Relaxed structures from a DFT study of the Σ11 (441)/(-2-25)[1-10] asymmetric tilt grain boundary in diamond-cubic Si

They can include metastable forms and reference structures, such as a clean host or a free molecule. Learned potentials proposed many of the starting structures, and made any amorphous part.

One form of the boundary (Si150), relaxed in r2SCAN:
150
Lattice="3.8497 0 0.0001 0 22.1146 -0.0092 -1.726 2.1626 35.6683" pbc="T T T"
Si 2.883 21.431 0.064
Si 2.915 8.995 0.35
Si 0.999 7.649 0.554
Si 0.883 17.408 0.852
Si 2.796 16.079 1.159
Si 2.969 3.718 1.303
Si 1.046 2.396 1.567
Si 0.916 12.088 1.753
Si 2.853 10.752 1.923
Si 2.912 20.44 2.199
Si 0.972 19.088 2.505
Si 1.006 6.634 2.683
Si 2.953 5.315 3.041
Si 2.73 15.026 3.288
Si 0.77 13.678 3.488
Si 1.127 1.456 3.723
Si 3.049 22.211 3.751
Si 2.807 9.745 4.018
Si 0.922 8.406 4.191
Si 0.978 17.985 4.623
Si 2.872 16.667 4.981
Si 3.096 4.406 5.269
Si 1.184 3.033 5.555
Si 0.515 12.655 5.617
Si 3.134 21.054 5.73
Si 2.367 11.248 5.795
Si 1.214 19.77 6.086
Si 1.191 7.608 6.354
Si 3.111 6.298 6.74
Si 2.691 15.717 7.184
Si 0.77 14.312 7.307
Si 1.503 9.685 7.471
Si 3.242 22.473 7.539
Si 1.289 1.7 7.581
Si 1.585 19.475 8.397
Si 3.361 9.831 8.826
Si 3.103 5.888 9.048
Si 2.475 17.328 9.017
Si -0.409 20.695 9.088
Si 0.976 13.194 9.372
Si 1.168 2.478 9.832
Si 1.176 4.811 9.866
Si 2.939 11.895 9.881
Si 3.201 7.985 10.257
Si 0.632 17.058 10.409
Si 3.08 1.722 11.015
Si 0.837 14.827 11.071
Si 3.084 21.474 11.274
Si 1.249 7.858 11.608
Si 1.194 5.575 12.06
Si 2.891 11.962 12.257
Si 2.787 14.29 12.278
Si 1.129 20.694 12.407
Si 0.942 18.301 12.485
Si 3.062 2.565 13.23
Si 3.107 4.896 13.182
Si 0.987 11.269 13.415
Si 1.097 8.941 13.675
Si 2.881 17.692 13.756
Si 2.914 15.393 14.289
Si 1.125 1.869 14.394
Si 1.107 21.636 14.593
Si 3.024 8.265 14.856
Si 3.037 5.942 15.264
Si 0.998 14.675 15.423
Si 1.039 12.311 15.556
Si 3.016 21.002 15.795
Si 2.93 18.659 15.924
Si 1.111 5.259 16.427
Si 1.08 2.9 16.54
Si 2.976 11.638 16.756
Si -0.817 9.287 16.964
Si 1.006 17.984 17.118
Si 1.013 15.657 17.537
Si -0.854 2.245 17.732
Si 2.979 22.017 17.937
Si 1.111 8.605 18.133
Si 1.118 6.278 18.551
Si 2.942 14.975 18.705
Si -0.851 12.624 18.913
Si 1.045 21.362 19.129
Si 1.014 19.004 19.242
Si -0.805 5.603 19.745
Si -0.891 3.26 19.874
Si 1.085 11.952 20.113
Si 1.127 9.587 20.246
Si -0.912 18.32 20.405
Si -0.9 15.997 20.813
Si 1.018 2.626 21.076
Si 1 22.393 21.275
Si -0.789 8.869 21.381
Si -0.757 6.57 21.913
Si 1.028 15.321 21.994
Si 1.138 12.994 22.254
Si -0.937 21.698 22.44
Si -0.983 19.367 22.487
Si 1.183 5.961 23.184
Si 0.995 3.568 23.262
Si -0.662 9.972 23.391
Si -0.767 12.3 23.412
Si 0.93 18.687 23.61
Si 0.875 16.405 24.062
Si -0.96 2.789 24.396
Si 1.288 9.435 24.599
Si -0.956 22.54 24.654
Si 1.492 7.205 25.26
Si -1.077 16.278 25.412
Si -0.815 12.367 25.788
Si 0.948 19.452 25.803
Si 0.957 21.784 25.838
Si 1.149 11.068 26.297
Si 2.534 3.568 26.581
Si -0.978 18.374 26.621
Si -0.35 6.934 26.653
Si -1.237 14.431 26.843
Si 0.54 4.787 27.272
Si -1.118 1.789 28.13
Si 0.835 22.562 28.088
Si 0.621 14.577 28.198
Si 1.355 9.95 28.362
Si -0.566 8.546 28.485
Si -0.987 17.964 28.93
Si 0.933 16.655 29.315
Si 0.911 4.492 29.583
Si -1.01 3.209 29.939
Si -0.243 13.014 29.875
Si 1.609 11.607 30.052
Si 0.941 21.229 30.114
Si -0.972 19.856 30.4
Si -0.748 7.595 30.688
Si 1.147 6.278 31.046
Si 1.202 15.857 31.478
Si -0.683 14.517 31.651
Si -0.924 2.051 31.919
Si 0.997 22.807 31.946
Si 1.354 10.585 32.181
Si -0.605 9.236 32.381
Si -0.829 18.947 32.628
Si 1.118 17.629 32.986
Si 1.152 5.175 33.165
Si -0.787 3.822 33.47
Si -0.729 13.511 33.746
Si 1.208 12.174 33.916
Si 1.078 21.867 34.102
Si -0.844 20.545 34.367
Si -0.672 8.183 34.51
Si 1.242 6.854 34.817
Si 1.125 16.613 35.116
Si -0.79 15.267 35.319
Si -0.759 2.832 35.605

One form of the boundary (Si150), relaxed in r2SCAN:
150
Lattice="3.8497 0 0.0002 0 22.1146 -0.0099 1.1505 1.9908 35.4899" pbc="T T T"
Si 2.885 21.43 0.049
Si 2.894 9.024 0.398
Si 0.97 7.678 0.624
Si 0.957 17.393 0.801
Si 2.884 16.068 1.083
Si 2.9 3.729 1.336
Si 0.979 2.399 1.583
Si 0.948 12.073 1.734
Si 2.871 10.746 2.006
Si 2.876 20.414 2.156
Si 0.943 19.075 2.444
Si 0.969 6.685 2.781
Si 2.9 5.334 3.068
Si 2.889 15.042 3.221
Si 0.97 13.71 3.418
Si 1.002 1.393 3.699
Si 2.93 22.164 3.716
Si 2.848 9.786 4.159
Si 0.918 8.445 4.353
Si 0.916 17.991 4.549
Si 2.823 16.698 4.903
Si 2.914 4.289 5.225
Si 1 2.941 5.523
Si 0.963 12.768 5.572
Si 2.957 21.016 5.696
Si 2.924 11.433 5.865
Si 1.042 19.744 6.043
Si 0.911 7.42 6.452
Si 2.809 6.098 6.722
Si 2.64 15.812 7.12
Si 0.739 14.436 7.231
Si 3.01 22.42 7.51
Si 1.051 1.636 7.553
Si 3.085 10.356 7.986
Si 1.233 9.004 8.168
Si 1.326 19.445 8.355
Si 2.499 5.658 8.996
Si 2.26 17.335 8.991
Si 3.176 20.648 9.054
Si 0.741 13.297 9.272
Si 2.683 11.976 9.654
Si 0.707 2.329 9.802
Si 0.575 4.636 9.841
Si 2.139 7.788 10.047
Si 0.383 17.049 10.366
Si 2.616 1.593 10.978
Si 0.509 14.827 11.025
Si 2.689 21.361 11.236
Si 4.125 7.766 11.436
Si 0.446 5.496 11.988
Si 2.518 11.87 12.062
Si 2.447 14.21 12.189
Si 0.732 20.603 12.372
Si 0.59 18.227 12.457
Si 2.392 4.81 13.107
Si 2.5 2.477 13.167
Si 0.582 11.192 13.252
Si 0.481 8.859 13.51
Si 2.518 17.588 13.699
Si 2.53 15.284 14.223
Si 0.578 1.785 14.328
Si 0.643 21.555 14.539
Si 2.419 8.192 14.713
Si 2.463 5.874 15.17
Si 0.588 12.213 15.434
Si 0.606 14.577 15.359
Si 2.557 20.906 15.725
Si 2.521 18.56 15.858
Si 0.544 5.188 16.331
Si 0.561 2.827 16.456
Si 2.504 11.553 16.654
Si 2.458 9.204 16.835
Si 0.6 17.882 17.044
Si 0.614 15.56 17.478
Si 2.482 2.161 17.637
Si 2.519 21.928 17.854
Si 4.387 8.53 18.012
Si 4.402 6.207 18.447
Si 2.543 14.885 18.656
Si 2.497 12.536 18.837
Si 4.44 21.263 19.035
Si 4.457 18.901 19.16
Si 2.48 5.53 19.633
Si 2.445 3.183 19.765
Si 4.395 9.513 20.132
Si 4.414 11.876 20.057
Si 2.539 18.215 20.321
Si 2.582 15.898 20.778
Si 4.359 2.534 20.951
Si 4.423 22.305 21.163
Si 2.472 8.806 21.268
Si 2.484 6.502 21.791
Si 4.521 15.23 21.981
Si 4.42 12.897 22.238
Si 2.502 21.613 22.323
Si 2.61 19.28 22.384
Si 4.411 5.862 23.034
Si 4.269 3.486 23.119
Si 2.555 9.879 23.302
Si 2.484 12.22 23.429
Si 4.556 18.594 23.503
Si 0.877 16.323 24.055
Si 2.313 2.728 24.255
Si 4.493 9.263 24.466
Si 2.386 22.497 24.512
Si 4.619 7.041 25.125
Si 2.863 16.302 25.443
Si 4.427 19.453 25.649
Si 4.295 21.76 25.689
Si 2.319 12.114 25.836
Si 4.26 10.792 26.219
Si 1.826 3.442 26.437
Si 2.742 6.755 26.499
Si 2.502 18.431 26.495
Si 3.676 4.645 27.136
Si 3.768 15.085 27.323
Si 1.917 13.734 27.505
Si 3.951 22.454 27.938
Si 1.992 1.67 27.981
Si 4.262 9.654 28.259
Si 2.362 8.277 28.371
Si 2.193 17.992 28.769
Si 4.091 16.669 29.038
Si 3.96 4.345 29.448
Si 2.078 12.657 29.626
Si 2.045 3.074 29.795
Si 4.039 11.321 29.919
Si 4.001 21.148 29.968
Si 2.088 19.8 30.265
Si 2.178 7.392 30.588
Si 4.086 6.099 30.942
Si 4.084 15.645 31.137
Si 2.154 14.304 31.332
Si 2.072 1.926 31.775
Si 4 22.696 31.792
Si 4.032 10.379 32.073
Si 2.113 9.048 32.27
Si 2.102 18.756 32.422
Si 4.033 17.405 32.71
Si 4.059 5.015 33.047
Si 2.126 3.676 33.335
Si 2.131 13.344 33.485
Si 4.053 12.016 33.757
Si 4.023 21.691 33.908
Si 2.101 20.361 34.155
Si 2.117 8.022 34.408
Si 4.045 6.696 34.69
Si 4.032 16.412 34.867
Si 2.108 15.066 35.093
Si 2.117 2.66 35.441

One form of the boundary (Si152), relaxed in r2SCAN:
152
Lattice="3.8497 0 -0.0001 0 22.1146 -0.0079 0.9486 -2.5325 36.2962" pbc="T T T"
Si 2.888 10.397 0.198
Si 2.896 20.166 0.272
Si 0.97 18.836 0.471
Si 0.971 6.341 0.974
Si 2.897 4.989 1.17
Si 2.892 14.755 1.159
Si 0.972 13.403 1.405
Si 0.931 0.971 1.869
Si 2.845 21.741 2.05
Si 2.906 9.355 2.332
Si 0.981 8.02 2.638
Si 0.961 17.85 2.592
Si 2.897 16.524 2.724
Si 2.91 4.009 3.317
Si 0.981 2.657 3.545
Si 1 12.338 3.505
Si 2.94 11.038 3.947
Si 2.777 20.729 4.186
Si 0.826 19.377 4.41
Si 1.019 7.055 4.825
Si 2.902 15.487 4.786
Si 1.01 14.175 4.892
Si 2.924 5.682 5.002
Si 0.971 1.65 5.687
Si 2.899 0.285 5.865
Si 3.081 10.092 6.149
Si 1.142 8.758 6.52
Si 0.667 18.254 6.519
Si 2.526 16.875 6.656
Si 1.372 13.308 6.967
Si 2.863 4.681 7.144
Si 0.898 3.299 7.409
Si 3.283 12.052 7.421
Si 2.909 21.26 7.931
Si 1.012 19.905 8.176
Si 1.749 15.238 8.27
Si 1.159 7.803 8.745
Si 3.06 6.377 8.809
Si 0.73 2.079 9.479
Si 3.621 14.804 9.547
Si 2.573 0.701 9.67
Si 3.407 12.434 9.704
Si 1.441 19.283 10.435
Si 1.465 11.639 10.749
Si 3.078 5.057 10.757
Si 1.342 9.253 10.774
Si 1.137 3.715 11.116
Si 3.384 18.217 11.301
Si 1.778 -0.68 11.516
Si 3.451 15.881 11.583
Si 3.27 8.749 12.054
Si 3.228 6.493 12.581
Si 1.518 15.137 12.72
Si 1.447 12.753 12.848
Si 3.642 -0.737 12.92
Si 1.3 3.498 13.522
Si 3.488 19.097 13.468
Si 1.311 5.84 13.725
Si 3.371 12.131 14.032
Si 3.319 9.786 14.203
Si 1.547 18.432 14.633
Si 3.248 2.75 14.686
Si 1.549 16.099 14.876
Si 3.396 0.399 14.989
Si 1.397 9.137 15.417
Si 1.361 6.821 15.8
Si 3.464 15.465 16.065
Si 1.463 -0.271 16.222
Si 3.412 13.122 16.155
Si 1.451 19.518 16.709
Si 3.277 3.717 16.89
Si 3.29 6.084 16.895
Si 1.485 12.466 17.304
Si 1.437 10.133 17.561
Si 3.372 18.859 17.922
Si 1.358 3.057 18.098
Si 3.439 16.512 18.197
Si 1.425 0.71 18.373
Si 3.36 9.436 18.734
Si 3.312 7.104 18.991
Si 1.507 13.485 19.4
Si 1.52 15.852 19.406
Si 3.346 0.051 19.586
Si 1.385 6.447 20.141
Si 3.334 19.84 20.073
Si 1.333 4.104 20.231
Si 3.436 12.748 20.496
Si 3.4 10.432 20.879
Si 1.401 19.17 21.307
Si 3.248 3.47 21.419
Si 1.549 16.82 21.61
Si 3.25 1.138 21.663
Si 1.478 9.783 22.092
Si 1.426 7.438 22.263
Si 3.486 13.729 22.57
Si 1.309 0.472 22.827
Si 3.497 16.071 22.774
Si 3.35 6.816 23.448
Si 1.155 20.306 23.376
Si 3.279 4.432 23.575
Si 1.569 13.076 23.714
Si 1.527 10.82 24.241
Si 1.346 3.689 24.713
Si 3.019 20.249 24.779
Si 1.413 1.353 24.994
Si 3.66 15.854 25.179
Si 3.332 7.93 25.547
Si 3.455 10.316 25.522
Si 1.719 14.512 25.538
Si 3.356 0.286 25.86
Si 1.39 7.135 26.591
Si 2.224 18.868 26.625
Si 1.176 4.765 26.748
Si 4.067 17.49 26.816
Si 1.737 13.192 27.487
Si 3.638 11.766 27.55
Si 3.048 4.331 28.026
Si 3.785 -0.335 28.119
Si 1.888 -1.691 28.364
Si 1.514 7.517 28.874
Si 3.899 16.27 28.886
Si 1.934 14.888 29.152
Si 3.425 6.261 29.329
Si 2.271 2.694 29.639
Si 4.13 1.316 29.776
Si 3.655 10.811 29.775
Si 1.716 9.477 30.146
Si 1.898 19.284 30.431
Si 3.826 17.919 30.608
Si 1.873 13.887 31.294
Si 3.787 5.394 31.403
Si 1.895 4.082 31.51
Si 3.778 12.515 31.47
Si 3.971 0.192 31.886
Si 2.02 -1.16 32.11
Si 1.857 8.532 32.348
Si 3.797 7.231 32.79
Si 3.816 16.912 32.75
Si 1.887 15.561 32.978
Si 1.9 3.046 33.572
Si 3.836 1.719 33.703
Si 3.816 11.549 33.657
Si 1.891 10.214 33.963
Si 1.952 -2.172 34.245
Si 3.866 18.598 34.427
Si 3.825 6.166 34.89
Si 1.905 4.814 35.136
Si 1.9 14.58 35.125
Si 3.826 13.228 35.321
Si 3.827 0.733 35.824
Si 1.901 -0.597 36.023
Si 1.909 9.172 36.097
